Relaxed point defects in NaSbS2 (P1)

Each is one defect in a periodic cell, named by the atoms that it adds and removes. Nearby atoms may have rearranged, and its site needn't be the most stable one. Unless it was free, the lattice is the bulk crystal's, which may come from another functional.

One interstitial Sb atom (Na12S24Sb13, charge +6, atomic moments summing to 0.7 μB), loosely relaxed in r2SCAN:
49
Lattice="5.2936 -4.9537 -7.7655 -6.3049 -8.5546 0.0033 -6.3436 3.6024 -7.7648" pbc="T T T"
S -5.772 -6.712 -14.536
Na -2.841 -5.69 -14
S -5.02 -9.948 -12.789
Sb -1.13 -2.164 -12.84
S -4.008 -3.161 -12.514
S -8.47 -8.449 -12.268
Na -5.586 -7.355 -11.689
Na -9.024 -5.686 -10.998
Na 0.017 -5.706 -11.042
S -2.723 -6.3 -10.575
S -1.07 -3.057 -10.592
S -6.232 -4.792 -10.391
Sb -3.751 -3.93 -10.147
Na -4.7 -10.974 -10.032
Na -7.471 -2.279 -9.882
S -1.955 -9.856 -9.753
S -4.825 -1.11 -9.706
Na -1.971 -0.647 -9.318
S -5.521 -8.318 -8.979
Sb -3.238 -8.025 -8.967
Sb -5.604 0.995 -8.675
S -8.761 -6.545 -8.317
S 0.448 -6.507 -8.345
Sb 2.728 -5.771 -8.279
Sb -6.64 -5.419 -8.019
Sb -10.143 -4.297 -7.412
Sb -1.757 -10.823 -7.273
Sb -0.914 -4.216 -7.276
S -7.905 -3.344 -7.264
S 1.342 -3.294 -7.049
Sb -4.414 -2.453 -6.767
S -2.034 -1.825 -6.682
S -2.671 -8.503 -6.595
Na -5.646 -9.242 -6.269
S -5.348 -0.295 -6.172
Na -0.089 -7.611 -5.796
Na -2.829 0.939 -5.715
Sb -4.168 -5.782 -5.104
S -6.455 -6.863 -4.987
S -0.871 -4.983 -4.925
Sb 1.617 -4.26 -4.511
S -4.67 -3.431 -4.472
Na -1.87 -2.51 -3.921
S 0.91 -1.574 -3.424
S -3.696 -6.632 -2.902
Sb -6.217 -7.856 -2.759
S -2.481 0.047 -2.848
Na -4.455 -4.167 -1.601
S -1.673 -3.171 -1.087
